Relaxed structures: In0.5625Ga0.4375As/In0.875Al0.125P on InP(110)

Each layer is strained to the substrate's lattice, and an alloy is one quasirandom cell.

A superlattice of the two layers (Al4As32Ga14In46P32), relaxed in r2SCAN:
128
Lattice="8.3226 0 0 0 11.77 0 0 0 33.0677" pbc="T T T"
As 6.236 10.183 0.922
In 4.202 0.034 0.968
In 8.273 0.041 1.027
As 2.188 4.515 0.986
Ga 4.203 5.923 1.037
In 8.285 5.937 0.97
As 6.138 4.401 1.132
As 2.081 10.318 1.057
As 8.216 1.633 3.109
As 0.009 7.381 3.141
As 4.268 1.473 3.181
In 2.136 3.021 3.155
Ga 6.183 3.006 3.181
As 4.171 7.18 3.177
In 2.153 8.843 3.19
In 6.188 8.844 3.174
Ga 4.202 0.103 5.241
In 8.289 0.114 5.243
As 6.153 4.364 5.248
In 8.293 5.871 5.246
As 2.189 10.475 5.232
As 2.18 4.472 5.342
Ga 4.204 5.859 5.271
As 6.139 10.354 5.335
As 4.167 1.591 7.217
As 0.005 1.734 7.302
Ga 2.138 3.019 7.304
Ga 6.196 3.005 7.306
As 4.268 7.291 7.304
As 8.222 7.486 7.285
Ga 6.189 8.844 7.294
In 2.138 8.855 7.291
In 8.278 0.098 9.349
As 2.188 4.451 9.301
Ga 4.201 5.859 9.344
As 6.226 10.243 9.302
In 4.193 0.089 9.368
As 6.141 4.349 9.395
In 8.293 5.881 9.355
As 2.082 10.363 9.407
As 4.17 7.166 11.45
As 8.217 1.639 11.463
In 2.135 3.017 11.52
Ga 6.186 3.001 11.493
As 0.012 7.366 11.502
In 2.152 8.842 11.515
In 6.19 8.836 11.522
As 4.269 1.485 11.589
Ga 4.207 0.104 13.633
In 8.289 0.109 13.576
As 6.156 4.359 13.565
Ga 4.208 5.863 13.551
In 8.291 5.879 13.623
As 2.189 10.477 13.562
As 2.181 4.473 13.712
As 6.147 10.349 13.69
As 4.265 7.361 15.518
As 4.168 1.575 15.623
Ga 6.215 2.993 15.634
In 2.117 8.877 15.628
As 0.007 1.686 15.658
Ga 2.122 3.004 15.682
As 8.218 7.479 15.675
Ga 6.2 8.884 15.68
P 2.092 4.323 17.647
P 6.231 4.303 17.613
In 4.174 5.809 17.645
P 6.228 10.24 17.629
In 8.308 5.811 17.709
P 2.082 10.316 17.704
In 4.173 11.753 17.731
In 8.302 11.753 17.667
In 6.223 2.855 19.731
P 4.159 7.315 19.7
In 2.095 8.81 19.746
P 8.311 1.405 19.772
In 2.097 2.854 19.761
P -0.001 7.344 19.754
In 6.224 8.807 19.756
P 4.173 1.332 19.901
P 2.078 4.417 21.788
P 6.237 4.386 21.764
In 4.175 5.877 21.798
In 8.3 5.876 21.821
P 2.183 10.34 21.793
Al 4.175 11.686 21.832
In 8.3 11.674 21.824
P 6.132 10.251 21.897
P 4.158 1.345 23.744
P 8.319 1.436 23.843
In 2.099 2.872 23.808
In 6.217 2.869 23.805
P 4.262 7.406 23.848
P 8.212 7.443 23.834
In 2.095 8.797 23.823
Al 6.216 8.806 23.826
P 6.234 10.175 25.782
P 6.229 4.344 25.886
P 2.085 4.376 25.867
In 4.175 5.855 25.888
In 8.299 5.861 25.863
P 2.076 10.264 25.888
In 4.176 11.693 25.87
In 8.295 11.691 25.876
In 2.096 2.856 27.937
P 8.32 7.356 27.931
In 6.221 8.807 27.944
P 4.169 1.313 28.03
P 8.309 1.393 27.952
In 6.22 2.853 27.96
P 4.159 7.319 27.971
In 2.096 8.806 27.957
P 2.078 4.416 29.961
P 6.238 4.389 29.987
In 8.304 5.868 29.982
P 2.187 10.337 29.997
Al 4.172 11.688 29.984
In 8.302 11.677 30.027
In 4.173 5.865 30.06
P 6.124 10.253 30.077
P 4.164 1.372 31.873
P 0 1.482 32.022
In 2.116 2.893 31.983
In 6.209 2.89 32.03
P 8.215 7.454 31.977
In 2.114 8.778 32.023
Al 6.207 8.772 31.978
P 4.27 7.343 32.164
